Relaxed crystal structures

ThAgAsO (P4/nmm), relaxed in HSE06+D3:
{"group": "P4/nmm", "origin": 2, "cell": {"a": 3.98, "c": 8.783}, "sites": [["Th", "2c", 0.25, 0.25, 0.1504], ["Ag", "2b", 0.75, 0.25, 0.5], ["As", "2c", 0.25, 0.25, 0.706], ["O", "2a", 0.75, 0.25, 0]]}

ThCuAsO (P4/nmm), relaxed in HSE06+D3:
{"group": "P4/nmm", "origin": 2, "cell": {"a": 3.914, "c": 8.278}, "sites": [["Th", "2c", 0.25, 0.25, 0.1622], ["Cu", "2b", 0.75, 0.25, 0.5], ["As", "2c", 0.25, 0.25, 0.6787], ["O", "2a", 0.75, 0.25, 0]]}

ThBeAsN (P4/nmm), relaxed in HSE06+D3:
{"group": "P4/nmm", "origin": 2, "cell": {"a": 3.922, "c": 8.529}, "sites": [["Th", "2c", 0.25, 0.25, 0.1388], ["Be", "2b", 0.75, 0.25, 0.5], ["As", "2c", 0.25, 0.25, 0.6476], ["N", "2a", 0.75, 0.25, 0]]}

ThZnAsN (P4/nmm), relaxed in HSE06+D3:
{"group": "P4/nmm", "origin": 2, "cell": {"a": 4.022, "c": 8.85}, "sites": [["Th", "2c", 0.25, 0.25, 0.1296], ["Zn", "2b", 0.75, 0.25, 0.5], ["As", "2c", 0.25, 0.25, 0.675], ["N", "2a", 0.75, 0.25, 0]]}

ThZnAsN (R-3m), relaxed in HSE06+D3:
{"group": "R-3m", "cell": {"a": 4.018, "c": 31.521}, "sites": [["Th", "6c", 0, 0, 0.3789], ["Zn", "6c", 0, 0, 0.1952], ["As", "6c", 0, 0, 0.1132], ["N", "6c", 0, 0, 0.305]]}

ThBeAsN (R-3m), relaxed in HSE06+D3:
{"group": "R-3m", "cell": {"a": 3.895, "c": 30.734}, "sites": [["Th", "6c", 0, 0, 0.3814], ["Be", "6c", 0, 0, 0.1941], ["As", "6c", 0, 0, 0.1196], ["N", "6c", 0, 0, 0.304]]}

ThCdAsN (R-3m), relaxed in HSE06+D3:
{"group": "R-3m", "cell": {"a": 4.131, "c": 32.364}, "sites": [["Th", "6c", 0, 0, 0.3767], ["Cd", "6c", 0, 0, 0.1955], ["As", "6c", 0, 0, 0.1071], ["N", "6c", 0, 0, 0.3061]]}

ScZnAsO (R-3m), relaxed in HSE06+D3:
{"group": "R-3m", "cell": {"a": 3.775, "c": 29.223}, "sites": [["Sc", "6c", 0, 0, 0.3755], ["Zn", "6c", 0, 0, 0.1943], ["As", "6c", 0, 0, 0.1056], ["O", "6c", 0, 0, 0.3068]]}

ThZnAsN (R-3m), relaxed in HSE06+D3:
{"group": "R-3m", "cell": {"a": 3.988, "c": 32.546}, "sites": [["Th", "6c", 0, 0, 0.7112], ["Zn", "6c", 0, 0, 0.1911], ["As", "6c", 0, 0, 0.1128], ["N", "6c", 0, 0, 0.6385]]}

ThZnAsN (P63mc), relaxed in HSE06+D3:
{"group": "P6_3mc", "cell": {"a": 3.985, "c": 10.686}, "sites": [["Th", "2b", "1/3", "2/3", 0.2658], ["Zn", "2a", 0, 0, -0.0035], ["As", "2b", "1/3", "2/3", 0.5717], ["N", "2a", 0, 0, 0.3116]]}

ThZnAsN (Cmc21), relaxed in HSE06+D3:
{"group": "Cmc2_1", "cell": {"a": 3.984, "b": 13.053, "c": 5.921}, "sites": [["Th", "4a", 0, 0.6453, 0.877], ["Zn", "4a", 0, 0.0674, 0.2822], ["As", "4a", 0, 0.6745, 0.3757], ["N", "4a", 0, 0.067, -0.066]]}
